Relaxed structures: amorphous As24Ge6Se70

A learned potential made each cell by melting and quenching, and set its density. DFT then relaxed only the atoms.

A cell of the glass (As20Ge5Se58), relaxed in r2SCAN-D3:
83
Lattice="13.6881 0 0 0 13.6881 0 0 0 13.6881" pbc="T T T"
Se 3.142 1.043 0.004
Se 8.194 11.732 0.036
Se 10.405 4.882 0.216
Se 4.125 12.668 0.2
Se 8.641 1.321 0.375
As 10.145 13.113 0.475
Se 12.425 9.677 0.969
As 10.467 8.221 1.206
Se 7.043 6.603 1.278
As 7.027 4.224 1.754
As 3.938 9.39 1.782
Se 2.71 11.435 1.782
Se 11.406 6.132 1.981
Se 0.979 4.621 2.084
Se 4.714 3.532 2.235
Se 0.04 13.404 2.697
Se 1.389 2.455 2.761
Se 1.242 8.047 2.975
Se 11.467 2.688 3.057
Se 2.394 6.09 3.423
Se 9.878 9.229 3.362
As 5.793 10.123 3.36
Se 10.029 12.844 3.783
As 9.572 1.555 4.015
As 4.091 13.427 3.999
Se 7.546 4.418 4.119
Se 13.199 11.465 4.058
As 13.267 1.538 4.177
Ge 5.62 3.029 4.373
Se 5.637 7.982 4.442
Se 13.016 7.953 4.418
Se 9.559 7.311 4.689
Se 6.199 0.78 4.777
Se 4.45 11.284 4.99
Ge 7.617 8.175 5.736
Se 2.571 0.335 5.808
As 0.344 6.321 5.867
As 10.375 12.744 6.136
Se 4.319 3.887 6.163
Se 8.021 10.459 6.231
Se 12.849 12.267 6.176
Se 10.151 1.473 6.356
Se 2.27 7.481 6.774
Ge 3.827 1.795 7.207
Se 13.038 3.083 7.648
As 11.247 4.678 7.702
Se 12.473 6.772 7.665
Se 7.388 6.991 7.793
As 2.821 10.666 8.167
Se 5.618 0.729 8.318
As 1.329 4.326 8.293
Se 1.266 8.833 8.434
As 7.788 10.092 8.629
Se 9.208 8.121 8.818
Se 2.206 2.19 8.935
Se 1.363 12.427 8.972
Se 9.119 12.034 9.217
Se 4.402 5.138 9.997
Se 10.729 4.576 10.099
Se 4.339 7.765 10.104
Se 11.882 9.595 10.114
Se 4.169 10.427 10.162
As 4.977 1.331 10.59
Se 0.738 5.219 10.561
As 12.655 3.444 10.892
Ge 10.305 11.124 11.044
As 2.457 12.467 11.125
Se 6.629 2.946 11.385
Se 11.662 7.773 11.552
Se 6.258 13.211 11.57
As 8.108 1.066 11.708
As 2.995 4.4 11.693
Se 11.279 13.049 12.025
Se 1.29 0.768 12.164
Se 1.506 9.123 12.268
Ge 4.932 7.453 12.371
Se 0.808 11.402 12.476
Se 7.105 6.431 12.623
Se 9.003 9.861 12.581
Se 12.138 3.422 13.241
As 13.411 7.959 13.29
Se 3.279 6.049 13.408
Se 5.326 9.525 13.512

A cell of the glass (As20Ge5Se58), relaxed in r2SCAN-D3:
83
Lattice="13.6881 0 0 0 13.6881 0 0 0 13.6881" pbc="T T T"
Se 7.861 11.283 0.065
Se 10.84 2.836 0.178
Se 2.522 6.79 0.417
Se 1.534 1.72 0.781
As 13.198 0.413 0.918
Se 11.01 10.292 1.034
Se 4.562 7.752 1.12
As 7.476 2.922 1.208
Se 8.227 7.696 1.21
Se 0.422 12.083 1.888
Se 4.637 11.953 1.964
As 9.734 3.662 2.15
As 9.315 0.021 2.258
Se 7.072 0.832 2.298
Se 5.816 4.21 2.351
As 0.274 4.492 2.721
Se 1.325 2.344 3.018
Se 3.678 0.003 3.169
Se 11.681 7.573 3.15
Ge 9.321 7.883 3.279
Se 4.599 8.392 3.366
Se 10.326 1.788 3.486
As 3.426 10.526 3.478
Se 12.508 11.904 3.605
Se 2.016 5.845 3.699
Se 8.654 10.043 4.063
Se 5.764 3.089 4.457
Se 8.468 6.025 4.5
Se 12.457 4.165 4.584
As 12.193 6.501 5.242
Se 13.065 13.557 5.174
As 4.755 13.476 5.339
As 2.472 4.313 5.526
Se 4.666 11.095 5.514
Se 1.416 8.923 5.664
Se 4.849 4.724 5.823
As 1.383 12.442 5.907
Se 10.028 6.171 6.246
Se 11.721 9.567 6.219
Ge 9.408 10.18 6.29
Se 2.747 0.654 6.432
Se 9.085 12.483 6.772
As 3.114 7.63 6.854
Se 13.595 2.65 7.303
Se 8.008 3.033 7.347
Se 1.94 5.62 7.453
Se 7.98 9.076 7.852
Ge 0.832 9.606 7.861
Se 0.792 11.927 8.196
Se 9.867 2.103 8.349
Se 12.363 8.668 8.313
Se 11.79 3.711 8.41
Se 2.631 8.571 9.025
Se 4.834 12.113 9.005
Se 4.603 2.429 9.114
Ge 6.625 3.654 9.248
Se 5.889 5.922 9.155
As 8.974 12.378 9.169
Se 0.67 1.53 9.306
Se 9.308 9.982 9.544
Se 11.312 12.835 9.637
Se 9.441 6.464 9.663
Ge 4.923 0.409 10.321
As 12.674 2.682 10.633
As 3.176 11.421 10.639
As 7.319 6.901 10.811
Se 7.887 3.275 11.227
Se 10.615 5.077 11.152
Se 0.418 4.467 11.314
As 12.638 6.432 11.283
Se 12.836 10.092 11.417
Se 2.891 0.038 11.455
As 6.712 11.427 11.635
Se 6.702 0.203 11.853
As 11.492 12.066 11.964
Se 13.368 13.616 12.24
Se 1.73 8.197 12.403
Se 4.614 10.498 12.353
Se 7.244 5.172 12.453
As 9.323 9.357 13.426
Se 12.111 7.033 13.513
Se 9.759 0.749 13.627
As 13.353 9.143 13.596

A cell of the glass (As20Ge5Se58), relaxed in r2SCAN-D3:
83
Lattice="13.6881 0 0 0 13.6881 0 0 0 13.6881" pbc="T T T"
Se 5.417 1.474 0.546
Se 1.28 6.206 0.522
Se 4.486 9.992 0.606
Se 11.847 4.637 0.847
Se 8.48 9.999 0.999
Se 6.333 6.724 1.135
As 4.657 4.978 1.244
As 0.125 8.077 1.446
As 3.513 12.036 1.481
As 12.959 12.975 1.457
Se 10.598 13.22 1.523
As 0.332 4.43 1.871
Se 5.625 13.245 1.905
Se 6.168 3.199 1.982
Se 10.452 3.278 2.144
Se 2.104 1.184 2.244
Se 13.577 1.043 3.02
Se 11.572 9.949 3.104
Se 8.225 10.991 3.121
Se 9.094 4.902 3.18
Se 1.564 8.816 3.246
Se 3.811 5.97 3.307
As 5.993 6.933 3.548
As 10.369 11.994 3.582
Se 5.348 9.251 3.964
As 0.062 10.597 3.951
Se 0.052 5.259 4.081
As 11.873 6.834 4.129
Se 4.714 2.636 5.161
Se 10.157 5.467 5.182
Se 6.975 13.052 5.605
Se 1.205 2.504 5.838
Se 3.016 13.235 6.086
Ge 6.037 9.035 6.226
Se 12.364 7.72 6.302
As 0.045 9.692 6.25
Se 6.588 3.307 6.375
Se 3.252 6.698 6.516
Se 8.379 9.356 6.555
As 3.253 1.808 6.912
Se 5.571 6.806 6.952
Se 11.912 11.079 7.008
Ge 5.102 12.58 6.988
Ge 7.24 1.161 7.146
Se 0.722 4.276 7.315
Se 13.266 12.957 7.309
Se 4.687 10.358 7.69
Se 9.483 1.358 7.841
As 12.31 3.391 8.033
Se 2.248 7.608 8.392
Se 8.494 8.292 8.644
Se 9.535 12.862 8.714
Se 5.672 0.381 8.771
Se 11.568 5.529 8.852
Se 4.087 4.454 9.294
As 13.581 12.688 9.71
Se 2.029 0.104 9.862
As 7.679 10.175 9.968
Se 1.198 10.636 10.027
As 1.473 2.455 10.128
As 2.296 5.827 10.121
Se 12.761 2.211 10.162
Se 13.253 8.953 10.2
As 5.644 5.916 10.461
As 10.081 13.075 11.037
Se 9.814 10.722 11.081
As 11.651 5.114 11.225
Se 9.965 3.335 11.54
Se 10.271 7.078 11.491
Se 6.256 3.906 11.696
Se 3.798 6.914 11.676
Se 6.948 8.754 11.786
Se 6.407 12.466 11.851
Se 8.162 0.217 12.28
As 12.573 9.908 12.322
Se 2.235 2.971 12.37
Se 8.257 4.175 12.892
Se 2.969 12.812 12.957
Se 13.064 0.675 13.175
Se 11.312 8.061 13.335
Ge 6.582 10.573 13.344
Ge 1.675 1.01 13.558
Se 0.938 9.699 13.584

A cell of the glass (As20Ge5Se58), relaxed in r2SCAN-D3:
83
Lattice="13.6881 0 0 0 13.6881 0 0 0 13.6881" pbc="T T T"
Se 9.922 0.148 0.357
Ge 5.236 7.019 0.407
Ge 0.332 9.512 0.477
Se 11.642 9.552 0.519
Se 11.211 5.903 0.708
Se 1.155 7.417 1.046
As 13.321 12.928 1.11
As 12.04 3.691 1.246
Se 4.518 9.023 1.451
Se 0.954 1.165 1.552
Se 4.927 5.114 1.743
Se 1.282 11.203 1.781
Se 6.734 12.861 1.991
Se 6.76 1.393 2.794
Se 9.276 4.231 2.826
As 6.273 9.51 3.046
As 11.784 9.828 2.95
Se 9.669 10.92 3.043
Se 7.583 7.482 3.098
Se 13.01 4.047 3.48
Se 3.495 13.193 3.589
Se 3.061 2.955 3.675
As 5.782 6.039 3.811
As 1.623 1.048 3.884
Se 11.526 7.657 4.015
Se 10.623 1.03 4.097
As 4.845 1.366 4.31
Ge 10.855 3.424 4.315
As 0.201 7.235 4.494
Se 7.021 4.117 4.566
Se 4.611 9.465 4.808
Se 1.027 9.482 4.997
Se 9.695 11.497 5.317
Se 13.355 12.498 5.484
As 12.606 10.294 5.681
As 11.282 13.65 6.124
Se 5.242 3.995 6.354
Se 10.46 4.257 6.506
As 6.201 10.057 6.502
Se 0.758 4.57 6.882
Se 0.311 6.86 6.883
Se 13.24 1.374 7.177
Se 7.696 1.61 7.157
As 4.234 7.148 7.22
Se 3.061 12.132 7.336
As 3.994 0.666 7.419
Se 6.527 7.871 7.46
Ge 12.435 3.516 7.565
Se 6.225 13.612 7.977
Se 6.796 3.548 8.064
Se 8.92 11.221 8.291
Se 3.07 8.97 8.406
As 4.676 10.736 8.404
Se 12.627 9.878 8.571
As 10.206 9.205 8.655
Se 4.298 5.711 9.147
Se 12.864 12.103 9.279
Se 3.292 1.517 9.59
Se 12.105 3.546 9.921
Se 11.366 5.714 10.407
Se 8.7 12.24 10.42
As 5.149 7.434 10.568
As 5.055 0.774 11.046
Se 10.017 9.022 11.013
Se 13.274 6.928 11.059
Se 7.113 6.144 11.157
As 7.831 10.151 11.239
Se 5.636 3.069 11.481
Se 3.145 10.957 11.611
As 12.646 11.545 11.611
Se 0.877 9.879 11.778
Se 10.205 1.25 12.017
Se 3.691 6.729 12.354
Se 9.25 3.374 12.48
Se 0.139 13.414 12.461
Se 3.798 0.648 13.1
Se 7.488 7.192 13.226
Se 7.137 2.912 13.303
Ge 13.296 6.163 13.346
Se 4.066 12.028 13.416
As 7.695 13.055 13.479
Se 0.398 3.982 13.586
Se 7.889 10.623 13.579

A cell of the glass (As20Ge5Se58), relaxed in r2SCAN-D3:
83
Lattice="13.6881 0 0 0 13.6881 0 0 0 13.6881" pbc="T T T"
Se 9.915 11.567 0.099
As 0.597 6.84 0.197
Se 2.896 9.614 0.318
Se 11.099 8.141 1.037
Ge 5.125 10.18 0.984
As 4.523 2.592 1.063
As 9.304 4.625 1.071
Se 6.704 2.011 1.469
Se 10.119 2.385 1.452
As 11.479 5.782 1.712
Se 5.383 12.408 1.715
As 1.132 10.119 1.927
Ge 3.052 12.975 1.869
Se 10.871 12.27 2.114
Se 12.309 2.446 2.323
Se 4.767 4.738 2.455
Se 6.009 8.55 2.488
Se 8.282 9.129 2.584
Se 3.104 1.455 2.742
Se 1.259 4.397 3.09
Se 8.433 5.267 3.242
As 0.853 8.088 3.383
Se 2.027 11.64 3.542
As 6.658 3.753 3.743
Se 3.206 7.591 3.703
Se 9.181 12.55 3.719
As 3.168 5.254 4.285
Se 12.231 1.577 4.497
As 8.623 10.366 4.62
Se 13.539 5.44 4.666
Se 10.94 9.6 4.684
Se 10.326 7.359 5.026
Se 0.259 9.273 5.282
Se 4.849 10.601 5.52
Se 6.582 13.621 5.745
Ge 12.826 3.476 5.811
Se 6.222 5.146 5.804
Se 6.092 8.888 6.54
Se 5.274 3.267 6.804
Se 0.334 12.285 6.925
Se 7.152 1.793 7.041
Se 11.611 6.656 7.007
Se 2.45 8.356 6.993
Se 3.436 0.14 7.053
Se 0.923 2.534 7.079
Se 11.005 4.405 7.117
As 5.237 12.233 7.235
Se 10.372 13.53 7.868
Se 4.659 7.9 8.135
As 1.301 4.618 8.232
Se 11.211 9.834 8.161
Ge 12.158 11.995 8.314
As 1.775 13.112 8.667
Se 1.138 7.852 8.757
Se 2.913 11.096 9.489
Se 3.097 3.955 9.722
Se 8.526 8.654 9.895
Se 7.296 12.921 9.859
Se 13.32 4.486 9.998
As 7.306 4.572 9.974
As 5.757 1.226 10.124
As 9.806 13.244 10.212
As 12.602 1.311 10.349
Se 1.164 9.841 10.274
As 10.627 9.656 10.473
Se 12.675 12.517 10.591
Se 9.546 5.183 10.669
Se 10.255 1.835 10.852
Se 11.893 7.664 11.083
Se 6.357 6.271 11.389
Se 6.908 2.742 11.529
As 1.498 4.258 11.533
As 8.605 7.13 11.76
Se 4.727 0.037 11.97
Se 2.114 6.519 12.055
Ge 6.68 12.403 12.24
Se 6.346 10.079 12.579
Se 12.982 1.549 12.71
Se 1.619 1.276 12.817
As 12.731 8.684 13.099
Se 8.535 13.439 13.333
Se 1.908 12.698 13.443
Se 12.733 5.033 13.492

A cell of the glass (As18Ge5Se55), relaxed in r2SCAN-D3:
78
Lattice="13.4131 0 0 0 13.4131 0 0 0 13.4131" pbc="T T T"
Se 9.871 13.092 0.126
As 7.472 13.327 0.241
Se 3.917 0.544 0.636
Se 5.464 7.209 1.038
Se 10.514 6.458 1.138
As 8.514 9.752 1.193
Ge 2.345 8.945 1.348
As 12.278 10.52 1.361
Se 7.3 1.837 1.749
Se 9.521 4.526 1.743
Se 0.054 8.418 1.744
Se 6.935 11.435 1.726
Se 2.251 12.772 1.863
Se 3.346 6.895 2.032
Se 3.154 10.779 2.694
Se 10.354 10.072 2.751
Se 12.553 4.557 2.988
As 10.84 1.375 3.242
As 6.242 0.703 3.579
Se 7.771 6.652 3.702
Se 12.599 13.126 3.678
Se 4.394 2.225 3.875
Se 1.184 5.141 3.92
Se 6.117 5.041 4.041
Se 6.333 8.524 4.07
Se 11.431 3.24 4.627
Se 9.522 0.214 4.907
As 0.762 7.214 5.219
Se 11.777 7.396 5.227
As 7.643 10.188 5.15
Se 7.66 1.57 5.329
Se 1.296 2.088 5.543
As 3.363 0.853 5.56
Se 13.272 0.27 5.842
Se 3.753 9.347 5.999
As 5.392 11.144 6.135
As 6.301 4.649 6.459
Se 8.704 8.865 6.84
Se 4.067 4.125 7.164
Se 6.342 6.86 7.409
As 10.585 10.299 7.375
Se 1.304 11.027 7.396
Se 4.367 1.839 7.539
Se 0.863 6.296 7.473
Ge 11.986 6.863 7.531
Se 4.225 7.806 7.727
As 11.858 3.228 8.101
As 7.765 12.405 8.084
Se 5.883 10.921 8.443
As 8.296 2.323 8.635
Se 10.627 5.268 8.619
Se 13.187 12.269 8.782
Se 11.455 8.699 8.934
Se 1.752 9.636 9.305
Se 9.575 11.416 9.279
Se 10.518 1.703 9.387
Se 0.465 3.204 9.424
Se 7.196 0.56 9.811
Se 7.406 4.18 9.921
Se 3.108 12.732 10.376
As 1.063 11.49 10.683
Se 4.415 5.997 10.849
Se 3.441 2.849 10.906
Se 8.143 7.755 10.989
Se 6.47 9.32 11.559
Ge 13.288 3.189 11.723
Ge 2.684 0.906 12.048
Se 6.931 3.532 12.116
Se 11 3.704 12.126
Ge 4.75 7.845 12.298
As 11.876 5.892 12.386
As 4.61 4.237 12.481
Se 2.84 9.268 12.456
Se 11.51 9.868 12.586
As 9.39 10.934 12.58
Se 0.383 1.067 12.713
Se 8.589 6.428 12.844
Se 0.712 5.105 12.868
